Relaxed structures: NbPtPd4

One point defect at a time was put into NbPtPd4: Nb vacancy; Pt-on-Nb antisite; Pt vacancy. The perfect cell has 36 atoms. Its lattice was held, and the atoms relaxed.

A neutral Nb vacancy in NbPtPd4 (Cmmm), 36-atom cell, relaxed in r2SCAN:
{"group": "Cmmm", "cell": {"a": 11.716, "b": 11.822, "c": 7.949}, "sites": [["Nb", "2d", 0, 0, 0.5], ["Nb", "4i", 0, 0.332, 0], ["Nb", "4j", 0, 0.3262, 0.5], ["Pd", "4g", 0.1641, 0.5, 0], ["Pd", "4h", 0.1601, 0.5, 0.5], ["Pd", "8o", 0.1632, 0, 0.2496], ["Pd", "8p", 0.1572, 0.1676, 0], ["Pd", "8q", 0.1645, 0.1659, 0.5], ["Pd", "16r", 0.1656, 0.3341, 0.2486], ["Pt", "4l", 0, 0.5, 0.247], ["Pt", "8n", 0, 0.1677, 0.2556]]}

A neutral Nb vacancy in NbPtPd4 (Cmmm), 36-atom cell, relaxed in PBEsol:
{"group": "Cmmm", "cell": {"a": 11.617, "b": 11.742, "c": 7.896}, "sites": [["Nb", "2d", 0, 0, 0.5], ["Nb", "4i", 0, 0.3318, 0], ["Nb", "4j", 0, 0.327, 0.5], ["Pd", "4g", 0.1641, 0.5, 0], ["Pd", "4h", 0.1614, 0.5, 0.5], ["Pd", "8o", 0.1635, 0, 0.2491], ["Pd", "8p", 0.1587, 0.167, 0], ["Pd", "8q", 0.1644, 0.1659, 0.5], ["Pd", "16r", 0.1658, 0.3339, 0.2486], ["Pt", "4l", 0, 0.5, 0.2481], ["Pt", "8n", 0, 0.1673, 0.254]]}

A neutral Pt-on-Nb antisite in NbPtPd4 (Cmmm), 36-atom cell, relaxed in r2SCAN:
{"group": "Cmmm", "cell": {"a": 11.716, "b": 11.822, "c": 7.949}, "sites": [["Nb", "2d", 0, 0, 0.5], ["Nb", "4i", 0, 0.3352, 0], ["Nb", "4j", 0, 0.3277, 0.5], ["Pd", "4g", 0.1631, 0.5, 0], ["Pd", "4h", 0.1603, 0.5, 0.5], ["Pd", "8o", 0.1647, 0, 0.2516], ["Pd", "8p", 0.1604, 0.1703, 0], ["Pd", "8q", 0.1639, 0.1656, 0.5], ["Pd", "16r", 0.1654, 0.3343, 0.2503], ["Pt", "2a", 0, 0, 0], ["Pt", "4l", 0, 0.5, 0.2467], ["Pt", "8n", 0, 0.1696, 0.2565]]}

A neutral Pt-on-Nb antisite in NbPtPd4 (Cmmm), 36-atom cell, relaxed in PBEsol:
{"group": "Cmmm", "cell": {"a": 11.617, "b": 11.742, "c": 7.896}, "sites": [["Nb", "2d", 0, 0, 0.5], ["Nb", "4i", 0, 0.3348, 0], ["Nb", "4j", 0, 0.3286, 0.5], ["Pd", "4g", 0.1632, 0.5, 0], ["Pd", "4h", 0.1616, 0.5, 0.5], ["Pd", "8o", 0.1651, 0, 0.2511], ["Pd", "8p", 0.1616, 0.1696, 0], ["Pd", "8q", 0.1638, 0.1657, 0.5], ["Pd", "16r", 0.1656, 0.3341, 0.2502], ["Pt", "2a", 0, 0, 0], ["Pt", "4l", 0, 0.5, 0.2477], ["Pt", "8n", 0, 0.1693, 0.2553]]}

A neutral Pt vacancy in NbPtPd4 (Cmmm), 36-atom cell, relaxed in r2SCAN:
{"group": "Cmmm", "cell": {"a": 11.716, "b": 11.822, "c": 7.949}, "sites": [["Nb", "4k", 0, 0, 0.2499], ["Nb", "8n", 0, 0.3331, 0.2486], ["Pd", "4g", 0.1679, 0, 0], ["Pd", "4h", 0.1628, 0, 0.5], ["Pd", "8o", 0.1537, 0.5, 0.2414], ["Pd", "8p", 0.1599, 0.3357, 0], ["Pd", "8q", 0.1664, 0.3352, 0.5], ["Pd", "16r", 0.1617, 0.1657, 0.2494], ["Pt", "2c", 0, 0.5, 0.5], ["Pt", "4i", 0, 0.1659, 0], ["Pt", "4j", 0, 0.1718, 0.5]]}

A neutral Pt vacancy in NbPtPd4 (Cmmm), 36-atom cell, relaxed in PBEsol:
{"group": "Cmmm", "cell": {"a": 11.617, "b": 11.742, "c": 7.896}, "sites": [["Nb", "4k", 0, 0, 0.2504], ["Nb", "8n", 0, 0.3339, 0.2478], ["Pd", "4g", 0.1675, 0, 0], ["Pd", "4h", 0.1637, 0, 0.5], ["Pd", "8o", 0.1554, 0.5, 0.2423], ["Pd", "8p", 0.1609, 0.3358, 0], ["Pd", "8q", 0.1663, 0.3348, 0.5], ["Pd", "16r", 0.1622, 0.166, 0.2494], ["Pt", "2c", 0, 0.5, 0.5], ["Pt", "4i", 0, 0.1665, 0], ["Pt", "4j", 0, 0.171, 0.5]]}
